Relaxed structures from a DFT study of cyclo[CH2CH2CH2CH2CH2CH] adsorbed on Ir(111)

They can include metastable forms and reference structures, such as a clean host or a free molecule. Learned potentials proposed many of the starting structures, and made any amorphous part.

A slab (C6H11Ir96), relaxed in rev-vdW-DF2 with the first 64 atoms held:
113
Lattice="10.9144 0 0 -5.4572 9.4522 0 0 0 30" pbc="T T F"
Ir 1.364 0.788 6
Ir 4.093 0.788 6
Ir 6.822 0.788 6
Ir 9.55 0.788 6
Ir 0 3.151 6
Ir 2.729 3.151 6
Ir 5.457 3.151 6
Ir 8.186 3.151 6
Ir -1.364 5.514 6
Ir 1.364 5.514 6
Ir 4.093 5.514 6
Ir 6.822 5.514 6
Ir -2.729 7.877 6
Ir 0 7.877 6
Ir 2.729 7.877 6
Ir 5.457 7.877 6
Ir 0 0 8.228
Ir 2.729 0 8.228
Ir 5.457 0 8.228
Ir 8.186 0 8.228
Ir -1.364 2.363 8.228
Ir 1.364 2.363 8.228
Ir 4.093 2.363 8.228
Ir 6.822 2.363 8.228
Ir -2.729 4.726 8.228
Ir 0 4.726 8.228
Ir 2.729 4.726 8.228
Ir 5.457 4.726 8.228
Ir -4.093 7.089 8.228
Ir -1.364 7.089 8.228
Ir 1.364 7.089 8.228
Ir 4.093 7.089 8.228
Ir 0 1.575 10.456
Ir 2.729 1.575 10.456
Ir 5.457 1.575 10.456
Ir 8.186 1.575 10.456
Ir -1.364 3.938 10.456
Ir 1.364 3.938 10.456
Ir 4.093 3.938 10.456
Ir 6.822 3.938 10.456
Ir -2.729 6.301 10.456
Ir 0 6.301 10.456
Ir 2.729 6.301 10.456
Ir 5.457 6.301 10.456
Ir -4.093 8.665 10.456
Ir -1.364 8.665 10.456
Ir 1.364 8.665 10.456
Ir 4.093 8.665 10.456
Ir 1.364 0.788 12.684
Ir 4.093 0.788 12.684
Ir 6.822 0.788 12.684
Ir 9.55 0.788 12.684
Ir 0 3.151 12.684
Ir 2.729 3.151 12.684
Ir 5.457 3.151 12.684
Ir 8.186 3.151 12.684
Ir -1.364 5.514 12.684
Ir 1.364 5.514 12.684
Ir 4.093 5.514 12.684
Ir 6.822 5.514 12.684
Ir -2.729 7.877 12.684
Ir 0 7.877 12.684
Ir 2.729 7.877 12.684
Ir 5.457 7.877 12.684
Ir -1.358 2.359 14.896
Ir 1.373 2.369 14.908
Ir 4.096 2.368 14.904
Ir 6.825 2.36 14.9
Ir -2.725 4.725 14.898
Ir 0.009 4.726 14.902
Ir 2.734 4.74 14.919
Ir 5.457 4.727 14.895
Ir -4.093 7.087 14.898
Ir -1.351 7.086 14.91
Ir 1.38 7.08 14.917
Ir 4.083 7.077 14.92
Ir -5.453 9.444 14.896
Ir 0.008 9.446 14.905
Ir 2.734 9.444 14.895
Ir -2.723 9.451 14.894
Ir 0.01 1.563 17.085
Ir 2.745 1.56 17.078
Ir 5.471 1.569 17.085
Ir 8.2 1.571 17.081
Ir -1.364 3.923 17.076
Ir 1.369 3.918 17.087
Ir 4.119 3.924 17.079
Ir 6.835 3.932 17.082
Ir -2.722 6.294 17.082
Ir -0.003 6.296 17.09
Ir 5.488 6.293 17.073
Ir -4.08 8.659 17.079
Ir -1.359 8.666 17.081
Ir 1.378 8.673 17.078
Ir 4.109 8.674 17.072
Ir 2.747 6.298 17.241
H 1.38 3.952 19.17
H 0.036 6.28 19.17
C 2.898 6.381 19.395
H 3.847 6.93 19.514
H 3.805 4.398 19.559
H 1.635 8.159 19.565
C 3.043 5.017 20.078
C 1.789 7.187 20.079
C 1.737 4.251 20.207
C 0.473 6.439 20.207
H 1.887 3.286 20.717
H -0.289 7.051 20.717
H -0.328 4.517 20.822
C 0.625 5.068 20.857
H 3.446 5.193 21.098
H 2.143 7.444 21.101
H 0.87 5.21 21.927

A slab (C6H11Ir96), relaxed in rev-vdW-DF2 with the first 64 atoms held:
113
Lattice="10.9144 0 0 -5.4572 9.4522 0 0 0 30" pbc="T T F"
Ir 1.364 0.788 6
Ir 4.093 0.788 6
Ir 6.822 0.788 6
Ir 9.55 0.788 6
Ir 0 3.151 6
Ir 2.729 3.151 6
Ir 5.457 3.151 6
Ir 8.186 3.151 6
Ir -1.364 5.514 6
Ir 1.364 5.514 6
Ir 4.093 5.514 6
Ir 6.822 5.514 6
Ir -2.729 7.877 6
Ir 0 7.877 6
Ir 2.729 7.877 6
Ir 5.457 7.877 6
Ir 0 0 8.228
Ir 2.729 0 8.228
Ir 5.457 0 8.228
Ir 8.186 0 8.228
Ir -1.364 2.363 8.228
Ir 1.364 2.363 8.228
Ir 4.093 2.363 8.228
Ir 6.822 2.363 8.228
Ir -2.729 4.726 8.228
Ir 0 4.726 8.228
Ir 2.729 4.726 8.228
Ir 5.457 4.726 8.228
Ir -4.093 7.089 8.228
Ir -1.364 7.089 8.228
Ir 1.364 7.089 8.228
Ir 4.093 7.089 8.228
Ir 0 1.575 10.456
Ir 2.729 1.575 10.456
Ir 5.457 1.575 10.456
Ir 8.186 1.575 10.456
Ir -1.364 3.938 10.456
Ir 1.364 3.938 10.456
Ir 4.093 3.938 10.456
Ir 6.822 3.938 10.456
Ir -2.729 6.301 10.456
Ir 0 6.301 10.456
Ir 2.729 6.301 10.456
Ir 5.457 6.301 10.456
Ir -4.093 8.665 10.456
Ir -1.364 8.665 10.456
Ir 1.364 8.665 10.456
Ir 4.093 8.665 10.456
Ir 1.364 0.788 12.684
Ir 4.093 0.788 12.684
Ir 6.822 0.788 12.684
Ir 9.55 0.788 12.684
Ir 0 3.151 12.684
Ir 2.729 3.151 12.684
Ir 5.457 3.151 12.684
Ir 8.186 3.151 12.684
Ir -1.364 5.514 12.684
Ir 1.364 5.514 12.684
Ir 4.093 5.514 12.684
Ir 6.822 5.514 12.684
Ir -2.729 7.877 12.684
Ir 0 7.877 12.684
Ir 2.729 7.877 12.684
Ir 5.457 7.877 12.684
Ir -1.36 2.355 14.899
Ir 1.366 2.354 14.902
Ir 4.097 2.361 14.898
Ir 6.828 2.356 14.906
Ir -2.725 4.723 14.899
Ir 0.006 4.723 14.898
Ir 2.737 4.728 14.9
Ir 5.459 4.73 14.905
Ir -4.093 7.089 14.899
Ir -1.36 7.088 14.899
Ir 1.373 7.088 14.897
Ir 4.097 7.101 14.914
Ir -2.73 9.449 14.903
Ir 2.742 9.443 14.912
Ir 5.447 9.44 14.917
Ir 0.008 9.451 14.902
Ir 0.02 1.582 17.078
Ir 2.744 1.571 17.083
Ir 5.466 1.569 17.084
Ir 8.192 1.577 17.079
Ir -1.351 3.937 17.079
Ir 1.379 3.932 17.086
Ir 4.104 3.93 17.082
Ir 6.835 3.93 17.084
Ir -2.712 6.292 17.08
Ir 0.011 6.293 17.081
Ir 2.728 6.287 17.076
Ir 5.474 6.282 17.08
Ir -4.062 8.66 17.079
Ir -1.348 8.657 17.084
Ir 1.365 8.652 17.077
Ir 4.112 8.66 17.227
C 4.12 8.638 19.364
H 5.336 6.836 19.528
H 8.624 1.136 19.571
H 3.185 8.095 19.603
H -0.518 1.168 19.689
H -4.666 8.355 19.664
C 9.497 0.581 19.977
C 5.294 7.864 19.953
C 9.404 0.516 21.51
C 5.208 7.787 21.486
H 8.455 0.025 21.791
H 4.311 7.204 21.765
H 0.605 0.279 21.89
H 9.369 1.538 21.919
H 6.081 7.239 21.875
C 5.123 9.186 22.097
H 5.029 9.119 23.193
